Relaxed structures: Ni3Sn with Pb on 1 of 6 Sn sites

The cell and atoms relaxed within their starting symmetry. The learned potential PET-MAD chose the sites of any additives.

The crystal (Ni18PbSn5), relaxed in r2SCAN:
{"group": "R32", "cell": {"a": 9.12, "c": 12.65}, "sites": [["Ni", "9d", 0, 0.4943, 0], ["Ni", "9e", 0, 0.1728, 0.5], ["Ni", "18f", 0.0008, 0.1766, 0.1682], ["Ni", "18f", 0.0038, 0.4939, 0.333], ["Pb", "3a", 0, 0, 0], ["Sn", "6c", 0, 0, 0.3332], ["Sn", "9e", 0, 0.6663, 0.5]]}
